Relaxed crystal structures

Cs2BeF4 (Pnma), relaxed in r2SCAN:
{"group": "Pnma", "cell": {"a": 8.152, "b": 6.132, "c": 10.702}, "sites": [["Cs", "4c", 0.0149, 0.25, 0.1879], ["Cs", "4c", 0.3368, 0.25, 0.905], ["Be", "4c", 0.2562, 0.25, 0.5837], ["F", "4c", 0.1948, 0.25, 0.4453], ["F", "4c", 0.4461, 0.25, 0.5917], ["F", "8d", 0.1873, 0.0425, 0.6492]]}

BaBeF4 (Pnma), relaxed in r2SCAN:
{"group": "Pnma", "cell": {"a": 8.871, "b": 5.264, "c": 7.042}, "sites": [["Ba", "4c", 0.1873, 0.25, 0.1546], ["Be", "4c", 0.0542, 0.25, 0.6935], ["F", "4c", 0.8895, 0.25, 0.6275], ["F", "4c", 0.1747, 0.25, 0.5366], ["F", "8d", 0.08, 0.0123, 0.821]]}

LuBeF5 (P4/n), relaxed in r2SCAN:
{"group": "P4/n", "origin": 2, "cell": {"a": 6.674, "c": 4.263}, "sites": [["Lu", "2c", 0.25, 0.25, 0.2636], ["Be", "2b", 0.25, 0.75, 0.5], ["F", "2c", 0.25, 0.25, 0.7683], ["F", "8g", 0.302, 0.5654, 0.2947]]}

LuBeF5 (Pnma), relaxed in r2SCAN:
{"group": "Pnma", "cell": {"a": 8.169, "b": 6.802, "c": 6.278}, "sites": [["Lu", "4c", 0.0457, 0.25, 0.3485], ["Be", "4c", 0.894, 0.25, 0.8182], ["F", "4c", 0.7166, 0.25, 0.8871], ["F", "4c", 0.0113, 0.25, 1.0051], ["F", "8d", 0.0702, 0.5719, 0.3371], ["F", "4c", 0.2868, 0.25, 0.1994]]}

LuF3 (Pm-3m), relaxed in r2SCAN:
{"group": "Pm-3m", "cell": {"a": 4.265}, "sites": [["Lu", "1a", 0, 0, 0], ["F", "3d", 0.5, 0, 0]]}

CsLuF4 (P4/nmm), relaxed in r2SCAN:
{"group": "P4/nmm", "origin": 2, "cell": {"a": 8.364, "c": 6.82}, "sites": [["Lu", "4d", 0, 0, 0], ["Cs", "2b", 0.75, 0.25, 0.5], ["Cs", "2c", 0.25, 0.25, 0.4586], ["F", "8i", 0.25, -0.0066, 0.0743], ["F", "8j", 0.9542, 0.9542, 0.2953]]}

BeHfF6 (Cmcm), relaxed in r2SCAN:
{"group": "Cmcm", "cell": {"a": 6.393, "b": 12.69, "c": 5.451}, "sites": [["Hf", "4c", 0, 0.0901, 0.25], ["Be", "4c", 0, 0.7233, 0.25], ["F", "8e", 0.1786, 0, 0], ["F", "8f", 0, 0.2016, 0.5238], ["F", "8g", 0.3025, 0.1554, 0.25]]}

Lu6Be5F28 (I-4m2), relaxed in r2SCAN:
{"group": "I-4m2", "cell": {"a": 10.41, "c": 10.274}, "sites": [["Lu", "4e", 0, 0, 0.2728], ["Lu", "8i", 0.2516, 0, -0.0061], ["Be", "2c", 0, 0.5, 0.25], ["Be", "8i", 0.2599, 0, 0.4749], ["F", "16j", 0.1211, 0.1209, 0.1245], ["F", "8i", 0.1894, 0, 0.3441], ["F", "8i", 0.1669, 0, 0.5935], ["F", "16j", 0.3782, 0.1532, 0.0318], ["F", "8i", 0.372, 0, 0.8271]]}

LuBeF5 (I212121), relaxed in r2SCAN:
{"group": "I2_12_12_1", "cell": {"a": 4.193, "b": 20.381, "c": 4.253}, "sites": [["Lu", "4b", 0.25, 0.0754, 0], ["Be", "4b", 0.25, 0.7947, 0], ["F", "4b", 0.25, 0.9626, 0], ["F", "4b", 0.75, 0.0564, 0], ["F", "4c", 0, 0.25, 0.3392], ["F", "8d", 0.087, 0.1588, 0.7373]]}

BeHfF6 (C2/c), relaxed in r2SCAN:
{"group": "C2/c", "cell": {"a": 6.423, "b": 12.87, "c": 5.115, "beta": 87.01}, "sites": [["Hf", "4e", 0, 0.0941, 0.25], ["Be", "4e", 0, 0.7108, 0.25], ["F", "8f", 0.1554, 0.0343, 0.9085], ["F", "8f", -0.0252, 0.219, 0.5078], ["F", "8f", 0.3049, 0.1416, 0.296]]}

LuBeF5 (C2/c), relaxed in r2SCAN:
{"group": "C2/c", "cell": {"a": 7.992, "b": 7.415, "c": 8.128, "beta": 121.35}, "sites": [["Lu", "4b", 0, 0.5, 0], ["Be", "4e", 0, 0.1076, 0.25], ["F", "8f", 0.1873, -0.008, 0.3373], ["F", "8f", -0.0107, 0.2315, 0.0897], ["F", "4e", 0, 0.5854, 0.25]]}

CsWF7 (Pa-3), relaxed in r2SCAN:
{"group": "Pa-3", "cell": {"a": 10.634}, "sites": [["Cs", "4a", 0, 0, 0], ["Cs", "4b", 0.5, 0.5, 0.5], ["W", "8c", 0.223, 0.223, 0.223], ["F", "8c", 0.3251, 0.3251, 0.3251], ["F", "24d", 0.3559, 0.2684, 0.1161], ["F", "24d", 0.0685, 0.1364, 0.2552]]}
